Relaxed crystal structures

NaFeF4 (P21/c), relaxed in r2SCAN+U:
{"group": "P2_1/c", "cell": {"a": 5.887, "b": 4.911, "c": 5.643, "beta": 109.55}, "sites": [["Fe", "2a", 0, 0, 0], ["Na", "2d", 0.5, 0, 0.5], ["F", "4e", 0.1152, 0.2773, 0.811], ["F", "4e", 0.3072, 0.8419, 0.1075]]}

NaFeF4 (P21212), relaxed in r2SCAN+U:
{"group": "P2_12_12", "cell": {"a": 4.667, "b": 5.15, "c": 6.246}, "sites": [["Fe", "2a", 0, 0, 0.8988], ["Na", "2b", 0, 0.5, 0.5754], ["F", "4c", 0.2511, 0.1818, 0.1055], ["F", "4c", 0.2233, 0.1523, 0.681]]}

Fe2HF7 (I41md), relaxed in r2SCAN+U:
{"group": "I4_1md", "cell": {"a": 7.333, "c": 10.329}, "sites": [["Fe", "8b", 0, 0.2516, 0.125], ["F", "4a", 0, 0, 0.1947], ["F", "4a", 0, 0, 0.8128], ["F", "16c", 0.1847, 0.1815, 0.0028], ["F", "4a", 0, 0, 0.46], ["H", "4a", 0, 0, 0.3699]]}

FeNF3 (I41md), relaxed in r2SCAN+U:
{"group": "I4_1md", "cell": {"a": 7.374, "c": 10.336}, "sites": [["Fe", "8b", 0, 0.2497, 0.125], ["F", "4a", 0, 0, 0.1862], ["F", "4a", 0, 0, 0.8125], ["F", "16c", 0.1823, 0.1838, -0.001], ["N", "8b", 0, 0.0741, 0.4974]]}

FeNF3 (R-3m), relaxed in r2SCAN+U:
{"group": "R-3m", "cell": {"a": 7.348, "c": 18.022}, "sites": [["Fe", "3a", 0, 0, 0], ["Fe", "9d", 0.5, 0, 0.5], ["F", "18h", 0.1231, 0.8769, 0.186], ["F", "18h", 0.8769, 0.1231, 0.0633], ["N", "6c", 0, 0, 0.3428], ["N", "6c", 0, 0, 0.4034]]}

FeNF3 (P4/mmm), relaxed in r2SCAN+U:
{"group": "P4/mmm", "cell": {"a": 3.921, "c": 7.927}, "sites": [["Fe", "2h", 0.5, 0.5, 0.2578], ["F", "1c", 0.5, 0.5, 0], ["F", "1d", 0.5, 0.5, 0.5], ["F", "4i", 0, 0.5, 0.2726], ["N", "2g", 0, 0, 0.0687]]}
